Relaxed point defects in YAl4N5 (R3m)

Each is one defect in a periodic cell, named by the atoms that it adds and removes. Nearby atoms may have rearranged, and its site needn't be the most stable one. Unless it was free, the lattice is the bulk crystal's, which may come from another functional.

One N vacancy (Al48N59Y12, net moment 1 μB), relaxed in r2SCAN:
119
Lattice="-9.586 -5.5345 0 19.172 0 0 19.172 14.7586 12.9878" pbc="T T T"
Al -6.39 -3.689 0.646
Al -3.194 -3.69 0.647
Al 0 -3.69 0.586
Al 3.194 -3.69 0.647
Al 6.39 -3.689 0.646
Al -1.596 -0.924 0.646
Al 1.596 -0.924 0.646
Al 7.989 -0.92 0.648
Al 11.183 -0.92 0.648
Al 9.586 -3.692 0.65
Al 4.796 -0.921 0.651
Al 14.376 -0.921 0.651
N -1.597 -0.92 2.52
N 1.597 -0.92 2.52
N 4.793 -0.923 2.523
N 7.985 -0.923 2.522
N 11.187 -0.923 2.522
N 14.379 -0.923 2.523
N 3.196 1.845 2.521
N 6.388 1.842 2.521
N 9.586 1.844 2.487
N 12.784 1.842 2.521
N 15.976 1.845 2.521
N 19.172 1.847 2.522
Al 0 0.001 3.115
Al 3.194 0 3.117
Al 6.39 0 3.121
Al 9.586 0.005 3.106
Al 12.782 0 3.121
Al 15.978 0 3.117
Al 4.795 2.767 3.119
Al 7.993 2.764 3.104
Al 11.179 2.764 3.104
Al 14.377 2.767 3.119
Al 17.573 2.769 3.118
Al 20.771 2.769 3.118
N 4.795 2.769 4.998
N 7.991 2.766 4.987
N 11.181 2.766 4.987
N 14.377 2.769 4.998
N 17.574 2.767 4.996
N 20.77 2.767 4.996
N 9.586 5.535 4.991
N 12.781 5.535 4.995
N 15.976 5.534 4.999
N 19.172 5.534 4.989
N 22.368 5.534 4.999
N 25.563 5.535 4.995
Al 3.197 1.846 5.595
Al 6.394 1.846 5.598
Al 9.586 1.843 5.591
Al 12.778 1.846 5.598
Al 15.975 1.846 5.595
Al 19.172 1.842 5.593
Al 7.991 4.612 5.59
Al 11.181 4.612 5.59
Al 14.378 4.614 5.601
Al 17.575 4.612 5.598
Al 20.769 4.612 5.598
Al 23.966 4.614 5.601
N 4.796 4.616 7.481
N 7.989 4.611 7.471
N 11.183 4.611 7.471
N 14.376 4.616 7.481
N 17.574 4.608 7.479
N 20.77 4.608 7.479
N 9.586 7.378 7.473
N 12.784 7.381 7.472
N 15.982 7.381 7.479
N 19.172 7.377 7.469
N 22.362 7.381 7.479
N 25.56 7.381 7.472
Al 6.396 5.539 8.071
Al 9.586 5.533 8.094
Al 12.776 5.539 8.071
Al 15.977 5.535 8.08
Al 19.172 5.533 8.074
Al 22.367 5.535 8.08
Al 11.185 8.296 8.07
Al 14.381 8.302 8.074
Al 17.581 8.303 8.071
Al 20.763 8.303 8.071
Al 23.963 8.302 8.074
Al 27.159 8.296 8.07
N 11.172 8.247 9.926
N 27.172 8.247 9.926
N 14.386 8.305 9.926
N 17.617 8.34 9.926
N 20.727 8.34 9.926
N 23.958 8.305 9.926
N 16.032 11.087 9.926
N 22.312 11.087 9.926
N 25.563 11.069 9.935
N 28.758 11.062 9.926
N 31.953 11.069 9.935
Y 9.586 7.269 10.923
Y 17.668 10.2 10.927
Y 20.676 10.2 10.927
Y 12.797 7.388 11.008
Y 16.004 7.401 10.97
Y 19.172 7.361 11.009
Y 22.34 7.401 10.97
Y 25.547 7.388 11.008
Y 27.165 10.113 10.97
Y 30.35 10.113 10.97
Y 14.411 10.159 10.969
Y 23.933 10.159 10.969
N 12.785 9.228 12.959
N 15.977 9.225 12.956
N 22.366 9.225 12.956
N 25.559 9.228 12.959
N 28.758 9.224 12.957
N 17.546 12.007 12.965
N 20.798 12.007 12.965
N 23.97 11.992 12.959
N 27.158 11.987 12.959
N 30.358 11.987 12.959
N 33.546 11.992 12.959
N 28.758 14.726 12.966
